Relaxed surfaces of La3Ir2Cu (Pnma)

Miller indices refer to the conventional cell with roughly a = 12.0 Å, b = 4.2 Å, c = 11.8 Å. A slab's termination, or an adsorbate's site, needn't be the most stable one. Unless it was free, the lattice is the bulk crystal's, which may come from another functional.

A (101) slab with NH3 added as an adsorbate (Cu16H3Ir32La48N), relaxed in r2SCAN with the first 48 atoms held:
100
Lattice="8.3622 0 0 0 16.7996 0 0 0 32.1927" pbc="T T F"
La 1.045 5.405 6.763
La 5.226 5.405 6.763
La 3.136 1.275 7.349
La 7.317 1.275 7.349
La 1.045 8.977 8.044
La 5.226 8.977 8.044
Ir 3.136 6.745 8.217
Ir 7.317 6.745 8.217
Cu 3.136 4.099 8.417
Cu 7.317 4.099 8.417
Ir 3.136 15.372 8.467
Ir 7.317 15.372 8.467
Ir 1.045 2.578 8.836
Ir 5.226 2.578 8.836
La 1.045 12.814 8.843
La 5.226 12.814 8.843
Ir 3.136 10.731 9.317
Ir 7.317 10.731 9.317
La 1.045 16.385 9.945
La 5.226 16.385 9.945
La 1.045 5.535 10.269
La 5.226 5.535 10.269
Cu 1.045 10.255 10.727
Cu 5.226 10.255 10.727
Cu 3.136 14.269 10.7
Cu 7.317 14.269 10.7
La 3.136 2.414 11.055
La 7.317 2.414 11.055
La 3.136 8.24 11.574
La 7.317 8.24 11.574
Ir 1.045 13.903 12.129
Ir 5.226 13.903 12.129
La 3.136 11.809 12.229
La 7.317 11.809 12.229
Ir 3.136 5.215 12.38
Ir 7.317 5.215 12.38
Cu 1.045 3.793 12.799
Cu 5.226 3.793 12.799
Ir 1.045 9.377 13.226
Ir 5.226 9.377 13.226
La 3.136 15.861 13.335
La 7.317 15.861 13.335
Ir 1.045 1.201 13.39
Ir 5.226 1.201 13.39
La 1.045 6.473 14.314
La 5.226 6.473 14.314
La 3.136 2.794 14.679
La 7.317 2.794 14.679
La 1.046 13.209 15.019
La 5.226 13.209 15.019
La 3.136 9.527 15.391
La 7.316 9.527 15.384
Ir 3.136 14.8 16.304
Ir 7.317 14.799 16.302
La 1.044 0.138 16.363
La 5.229 0.138 16.363
Ir 3.135 6.618 16.474
Ir 7.317 6.618 16.455
Cu 3.136 12.205 16.903
Cu 7.317 12.2 16.9
Ir 1.046 10.776 17.322
Ir 5.226 10.775 17.322
La 1.047 4.178 17.471
La 5.224 4.178 17.471
Ir 3.137 2.088 17.574
Ir 7.318 2.087 17.567
La 1.04 7.755 18.11
La 5.23 7.753 18.112
La 1.041 13.584 18.635
La 5.231 13.584 18.635
Cu 1.043 1.711 19
Cu 5.232 1.71 19
Cu 3.132 5.736 18.975
Cu 7.319 5.742 18.959
La 3.136 10.473 19.438
La 7.318 10.458 19.437
La 3.137 16.396 19.756
La 7.319 16.404 19.767
Ir 1.041 5.254 20.377
Ir 5.228 5.256 20.365
La 3.138 3.166 20.828
La 7.319 3.184 20.849
Ir 3.137 13.412 20.867
Ir 7.319 13.424 20.869
Ir 1.055 0.619 21.243
Ir 5.221 0.617 21.243
Cu 1.038 11.91 21.286
Cu 5.237 11.911 21.286
Ir 1.042 9.271 21.513
Ir 5.23 9.273 21.509
La 7.312 7.039 21.619
La 3.131 7.002 21.712
La 1.049 14.734 22.35
La 5.226 14.734 22.35
La 3.138 10.627 22.939
La 7.319 10.599 22.952
H 2.237 5.335 24.241
N 2.922 6.086 24.27
H 3.774 5.71 24.673
H 2.563 6.792 24.905
